Relaxed surfaces of ZnGeAl2As4 (I-42m)

Miller indices refer to the conventional cell with roughly a = 5.7 Å, c = 11.3 Å. A slab's termination, or an adsorbate's site, needn't be the most stable one. Unless it was free, the lattice is the bulk crystal's, which may come from another functional.

A (110) slab (6 Al, 12 As, 3 Ge and 3 Zn atoms), relaxed in r2SCAN with the first 8 atoms held:
24
Lattice="6.9141 0 0 -2.2413 6.5408 0 0 0 24.003" pbc="T T F"
Ge 0 0 10.989
As 0.017 2.439 10.989
Zn 2.336 3.27 10.989
As 2.371 5.734 10.989
Al 3.457 0 12.999
As 3.479 2.454 13.014
Al -1.121 3.27 12.999
As -1.099 5.724 12.984
As -0.062 2.577 6.776
As 2.215 5.764 6.776
Zn 6.579 0.239 7.441
Ge 2.014 3.501 7.452
Al -1.077 3.26 8.92
Al 1.24 6.502 8.92
As 3.522 2.424 8.959
As -1.081 5.712 9.016
As 0.035 2.411 15.006
Ge 2.319 3.283 15.024
As 2.403 5.726 15.006
Zn -2.132 6.463 15.152
Al 3.066 0.156 16.572
Al 5.52 3.589 16.572
As 3.351 2.546 17.11
As -1.226 5.816 17.395

A (102) slab (12 Al, 24 As, 6 Ge and 6 Zn atoms), relaxed in r2SCAN:
48
Lattice="5.6841 0 0 0 15.9949 0 0 0 23.9542" pbc="T T F"
As 1.308 3.969 6.674
As 1.41 7.965 6.687
As 1.407 11.871 6.835
As 1.282 15.891 6.798
Zn 2.495 1.959 7.369
Al 2.493 5.891 7.424
Ge 2.541 9.861 7.487
Al 2.534 13.955 7.503
Al 0.165 3.899 8.816
Zn 0.126 7.886 8.874
Al 0.069 11.914 8.932
Ge 0.1 15.94 8.912
As 4.36 1.927 8.954
As 4.372 5.893 8.978
As 4.366 9.886 9.031
As 4.384 13.93 9.028
As 1.499 3.901 10.925
As 1.528 7.872 10.931
Al 2.943 1.9 10.977
Ge 2.948 5.874 10.991
As 1.49 11.883 10.954
Zn 2.919 13.905 11.033
As 1.483 15.908 10.952
Al 2.924 9.89 11.05
Zn 0.077 3.863 12.921
Al 0.082 7.878 12.904
As 4.325 1.86 13.002
As 4.332 5.885 13.001
As 4.37 9.896 13.023
Ge 0.106 11.894 12.964
As 4.341 13.867 13.029
Al 0.101 15.868 12.978
As 1.542 3.838 14.926
As 1.524 7.882 14.923
Ge 2.942 1.828 15.042
Al 2.911 5.854 15.022
As 1.53 11.875 14.976
As 1.518 15.841 15
Zn 2.968 9.882 15.08
Al 3.007 13.869 15.138
Al 5.376 3.813 16.451
Ge 5.383 7.907 16.467
Al 5.335 11.877 16.53
Zn 5.337 15.809 16.585
As 4.249 5.897 17.119
As 4.124 1.877 17.156
As 4.253 9.803 17.267
As 4.15 13.799 17.28

A (103) slab (16 Al, 32 As, 8 Ge and 8 Zn atoms), relaxed in r2SCAN:
64
Lattice="5.6841 0 0 0 20.4299 0 0 0 26.462" pbc="T T F"
As 4.274 5.051 7.143
Ge 5.03 2.754 7.489
As 2.181 14.528 7.756
As 3.969 9.018 7.908
As 1.377 18.875 7.937
Al 5.29 6.987 8.179
Al 2.692 16.846 8.406
Zn 2.603 0.382 8.75
As 1.484 2.621 8.704
Zn 5.149 10.902 8.831
As 4.057 13.211 8.959
Al 2.844 4.649 9.098
Al 0.277 14.714 9.439
As 1.463 6.637 9.656
As 4.583 16.728 9.861
Ge 2.798 8.662 10.009
Ge 0.198 18.748 10.068
As 4.407 0.259 10.4
As 1.369 10.643 10.46
Al 0.09 2.285 10.743
Al 2.889 12.554 11.012
As 4.275 4.24 11.085
As 1.474 14.44 11.532
Zn 5.65 6.225 11.583
Zn 3.004 16.374 11.774
As 4.217 8.215 11.994
As 1.574 18.371 12.069
Al 3.009 20.325 12.412
Al 0.014 10.121 12.472
As 1.526 1.858 12.688
Ge 2.879 3.848 13.04
As 4.293 12.068 12.961
Ge 0.037 14.016 13.422
As 1.451 5.797 13.501
As 4.368 16.006 13.774
Al 2.856 7.743 13.99
Al 0.167 17.97 14.05
As 4.416 19.923 14.393
As 1.375 9.65 14.468
Zn 0.162 1.491 14.688
As 4.316 3.424 14.93
Zn 2.808 11.639 14.879
As 1.433 13.625 15.377
Al 0.047 5.311 15.45
Al 2.932 15.58 15.719
As 4.211 7.221 16.002
As 1.565 17.605 16.062
Ge 3.04 19.547 16.394
Ge 5.64 9.203 16.453
As 1.741 1.137 16.602
As 4.305 11.228 16.806
Al 3.119 3.151 17.023
Al 0.002 13.215 17.364
As 1.215 4.653 17.503
Zn 2.307 6.962 17.631
Zn 5.445 17.483 17.712
As 4.326 15.244 17.758
Al 5.534 1.019 18.056
Al 2.448 10.878 18.283
As 4.219 19.42 18.525
As 1.127 8.846 18.554
As 5.023 3.336 18.706
Ge 2.188 15.111 18.973
As 1.432 12.813 19.319

A (211) slab (10 Al, 20 As, 5 Ge and 5 Zn atoms), relaxed in r2SCAN with the first 14 atoms held:
40
Lattice="6.9141 0 0 -0.0952 10.6025 0 0 0 26.0134" pbc="T T F"
As 2.258 2.272 11.004
Al 3.362 8.317 11.309
As 1.047 9.078 11.605
Ge 2.241 4.529 11.929
As 6.853 5.276 12.235
Al 1.121 0.741 12.549
As 5.72 1.491 12.872
Zn 6.819 7.555 13.169
As 4.499 8.324 13.484
Al 5.698 3.767 13.789
As 3.384 4.528 14.084
Ge 4.483 10.582 14.409
As 2.275 0.726 14.714
Al 3.362 6.793 15.028
As 2.152 3.776 7.129
As 0.903 10.567 7.703
Ge 3.988 2.493 7.757
Al 3.328 0.097 8.167
As 6.706 6.871 8.252
Zn 1.911 5.757 8.525
Al 1.091 2.212 8.758
As 5.768 3.12 9.196
Ge 0.056 8.994 9.375
As 4.654 9.767 9.821
Al 5.781 5.44 10.008
As 3.417 6.047 10.402
Zn 4.599 1.498 10.719
As 1.066 7.593 15.223
Zn 2.354 2.97 15.767
As 0 3.799 15.98
Al 1.069 9.744 16.382
As 5.693 0.057 16.608
Ge 0.045 6.12 16.821
Al 5.239 2.45 17.105
As 4.67 6.845 17.149
Zn 4.001 9.137 17.679
Al 3.133 5.296 18.131
As 3.171 2.902 18.156
As 1.83 9.12 18.663
As 1.239 6.67 18.91
